Relaxed surfaces of VPt2 (Immm)

Miller indices refer to the conventional cell with roughly a = 2.7 Å, b = 8.3 Å, c = 3.8 Å. A slab's termination, or an adsorbate's site, needn't be the most stable one. Unless it was free, the lattice is the bulk crystal's, which may come from another functional.

A (031) slab (16 Pt and 8 V atoms), relaxed in RPBE:
24
Lattice="5.5151 0 0 -1.3781 7.1556 0 0 0 21.4712" pbc="T T F"
Pt 1.379 5.401 7.177
Pt 4.136 5.401 7.177
Pt 1.378 0.745 7.381
Pt 4.136 0.745 7.381
V 0 3.152 7.501
V 2.758 3.152 7.501
V 0 0.048 9.647
V 2.757 0.048 9.647
Pt 1.378 2.404 9.592
Pt 4.136 2.404 9.592
Pt 0 4.875 9.595
Pt 2.758 4.875 9.595
V 1.379 4.006 11.824
V 4.137 4.006 11.824
Pt 0.001 1.65 11.879
Pt 2.758 1.65 11.879
Pt 0.001 6.335 11.876
Pt 2.758 6.335 11.876
V 1.379 0.902 13.97
V 4.136 0.902 13.97
Pt 0.001 3.309 14.09
Pt 2.758 3.309 14.09
Pt 1.38 5.808 14.294
Pt 4.137 5.808 14.294

A (031) slab with C added as an adsorbate (1 C, 16 Pt and 8 V atoms), relaxed in RPBE with the first 12 atoms held:
25
Lattice="5.5151 0 0 -1.3781 7.1556 0 0 0 21.4712" pbc="T T F"
Pt 1.379 5.401 5.927
Pt 4.136 5.401 5.927
Pt 1.378 0.745 6.131
Pt 4.136 0.745 6.131
V 0 3.152 6.251
V 2.758 3.152 6.251
Pt 1.378 2.404 8.342
Pt 4.136 2.404 8.342
Pt 0 4.875 8.345
Pt 2.758 4.875 8.345
V 0 0.048 8.397
V 2.757 0.048 8.397
Pt -0.004 1.661 10.592
V 1.373 4.007 10.551
V 4.142 4.031 10.568
Pt 0.003 6.354 10.613
Pt 2.75 6.353 10.614
Pt 2.759 1.646 10.658
V 4.117 0.927 12.8
V 1.399 0.995 12.809
Pt 0.015 3.314 12.814
Pt 2.765 3.395 12.79
Pt 4.131 5.837 12.978
Pt 1.363 5.675 13.149
C 2.745 0.381 13.931

A (031) slab with C added as an adsorbate (1 C, 16 Pt and 8 V atoms), relaxed in RPBE with the first 12 atoms held:
25
Lattice="5.5151 0 0 -1.3781 7.1556 0 0 0 21.4712" pbc="T T F"
Pt 1.379 5.401 5.927
Pt 4.136 5.401 5.927
Pt 1.378 0.745 6.131
Pt 4.136 0.745 6.131
V 0 3.152 6.251
V 2.758 3.152 6.251
Pt 1.378 2.404 8.342
Pt 4.136 2.404 8.342
Pt 0 4.875 8.345
Pt 2.758 4.875 8.345
V 0 0.048 8.397
V 2.757 0.048 8.397
V 1.391 4.035 10.569
V 4.124 4.047 10.597
Pt -0.008 6.378 10.578
Pt 2.759 6.374 10.584
Pt 0 1.684 10.659
Pt 2.756 1.673 10.651
V 1.367 0.864 12.799
V 4.153 0.905 12.806
Pt 2.767 3.331 12.812
Pt 0.017 3.417 12.893
Pt 4.133 5.728 12.949
Pt 1.382 5.83 13.008
C 0.015 1.644 13.845
